Relaxed point defects in ScY2Ni2 (R-3)

Each is one defect in a periodic cell, named by the atoms that it adds and removes. Nearby atoms may have rearranged, and its site needn't be the most stable one. Unless it was free, the lattice is the bulk crystal's, which may come from another functional.

One interstitial H atom (HNi6Sc3Y6), relaxed in r2SCAN with the lattice free:
16
Lattice="-4.1675 2.4061 5.2084 -4.1675 -2.4061 -5.2084 0 -4.8122 5.2085" pbc="T T T"
Sc -4.15 -2.393 -2.066
Sc -4.15 -7.205 0.018
Y -3.228 -4.27 1.149
Y -6.237 -2.252 1.149
Y -2.985 -0.656 1.149
Ni -5.732 -5.461 1.631
Ni -0.702 -2.229 1.631
Ni -6.015 0.512 1.631
H -4.15 -2.393 2.622
Ni -2.284 -5.297 3.614
Ni -7.598 -2.556 3.614
Ni -2.567 0.675 3.614
Y -5.315 -4.13 4.096
Y -2.063 -2.533 4.096
Y -5.072 -0.515 4.096
Sc -4.15 -2.393 7.31
